Relaxed surfaces of Ti33N40 (P4/m)

Miller indices refer to the conventional cell with roughly a = 6.6 Å, c = 16.6 Å. A slab's termination, or an adsorbate's site, needn't be the most stable one. Unless it was free, the lattice is the bulk crystal's, which may come from another functional.

A (001) slab (40 N and 33 Ti atoms), relaxed in r2SCAN with the first 36 atoms held:
73
Lattice="6.6485 0 0 0 6.6485 0 0 0 29.2862" pbc="T T F"
N 4.572 0.717 11.52
Ti 2.64 1.402 11.543
N 0.717 2.076 11.52
Ti 5.247 2.64 11.543
N 3.324 3.324 11.545
Ti 1.402 4.009 11.543
N 5.931 4.572 11.52
Ti 4.009 5.247 11.543
N 2.076 5.931 11.52
N 0 0 13.596
Ti 4.725 0.69 13.594
N 2.605 1.237 13.595
Ti 0.69 1.923 13.594
N 5.412 2.605 13.595
N 1.237 4.043 13.595
Ti 5.959 4.725 13.594
N 4.043 5.412 13.595
Ti 1.923 5.959 13.594
N 4.559 0.723 15.661
Ti 2.635 1.399 15.661
N 0.723 2.089 15.661
Ti 5.249 2.635 15.661
N 3.324 3.324 15.661
Ti 1.399 4.013 15.661
N 5.926 4.559 15.661
Ti 4.013 5.249 15.661
N 2.089 5.926 15.661
N 0 0 17.726
Ti 4.725 0.69 17.728
N 2.605 1.237 17.728
Ti 0.69 1.923 17.728
N 5.412 2.605 17.728
N 1.237 4.043 17.728
Ti 5.959 4.725 17.728
N 4.043 5.412 17.728
Ti 1.923 5.959 17.728
N 3.324 3.324 7.156
N 4.651 0.663 7.32
N 0.663 1.998 7.32
N 5.986 4.651 7.32
N 1.998 5.986 7.32
Ti 0 0 7.408
Ti 2.681 1.362 7.478
Ti 5.286 2.681 7.478
Ti 1.362 3.968 7.478
Ti 3.968 5.286 7.478
N 0 0 9.314
N 2.649 1.264 9.42
N 5.384 2.649 9.42
N 1.264 4 9.42
N 4 5.384 9.42
Ti 4.649 0.742 9.509
Ti 0.742 1.999 9.509
Ti 5.907 4.649 9.509
Ti 1.999 5.907 9.509
N 4.587 0.718 19.835
Ti 2.653 1.415 19.788
N 0.718 2.061 19.835
Ti 5.234 2.653 19.788
N 3.324 3.324 19.762
Ti 1.415 3.996 19.788
N 5.931 4.587 19.835
Ti 3.996 5.234 19.788
N 2.061 5.931 19.835
Ti 4.676 0.696 21.766
N 2.613 1.185 21.827
Ti 0.696 1.973 21.766
N 5.464 2.613 21.827
N 1.185 4.036 21.827
Ti 5.953 4.676 21.766
N 4.036 5.464 21.827
Ti 1.973 5.953 21.766
N 0 0 22.063

A (001) slab (40 N and 33 Ti atoms), relaxed in r2SCAN with the first 37 atoms held:
73
Lattice="6.6485 0 0 0 6.6485 0 0 0 29.2573" pbc="T T F"
Ti 4.657 0.74 11.453
N 2.635 1.238 11.505
Ti 0.74 1.991 11.453
N 5.411 2.635 11.505
N 1.238 4.013 11.505
Ti 5.908 4.657 11.453
N 4.013 5.411 11.505
Ti 1.991 5.908 11.453
N 0 0 11.56
Ti 0 0 13.596
N 4.663 0.68 13.596
Ti 2.711 1.413 13.596
N 0.68 1.985 13.596
Ti 5.235 2.711 13.596
N 3.324 3.324 13.596
Ti 1.413 3.938 13.596
N 5.969 4.663 13.596
Ti 3.938 5.235 13.596
N 1.985 5.969 13.596
N 0 0 15.632
Ti 4.657 0.74 15.739
N 2.635 1.238 15.687
Ti 0.74 1.991 15.739
N 5.411 2.635 15.687
N 1.238 4.013 15.687
Ti 5.908 4.657 15.739
N 4.013 5.411 15.687
Ti 1.991 5.908 15.739
N 4.572 0.717 17.766
Ti 2.64 1.402 17.789
N 0.717 2.076 17.766
Ti 5.247 2.64 17.789
N 3.324 3.324 17.791
Ti 1.402 4.009 17.789
N 5.931 4.572 17.766
Ti 4.009 5.247 17.789
N 2.076 5.931 17.766
N 0 0 7.156
N 2.612 1.185 7.386
N 5.463 2.612 7.386
N 1.185 4.036 7.386
N 4.036 5.463 7.386
Ti 4.679 0.698 7.451
Ti 0.698 1.97 7.451
Ti 5.95 4.679 7.451
Ti 1.97 5.95 7.451
N 4.595 0.713 9.389
Ti 2.656 1.416 9.416
N 0.713 2.054 9.389
Ti 5.233 2.656 9.416
N 3.324 3.324 9.439
Ti 1.416 3.992 9.416
N 5.936 4.595 9.389
Ti 3.992 5.233 9.416
N 2.054 5.936 9.389
N 0 0 19.808
Ti 4.739 0.674 19.833
Ti 0.674 1.91 19.833
Ti 5.974 4.739 19.833
Ti 1.91 5.974 19.833
N 2.609 1.261 19.879
N 5.387 2.609 19.879
N 1.261 4.039 19.879
N 4.039 5.387 19.879
Ti 2.626 1.351 21.81
Ti 5.297 2.626 21.81
Ti 1.351 4.023 21.81
Ti 4.023 5.297 21.81
N 4.51 0.712 21.874
N 0.712 2.139 21.874
N 5.936 4.51 21.874
N 2.139 5.936 21.874
N 3.324 3.324 22.106
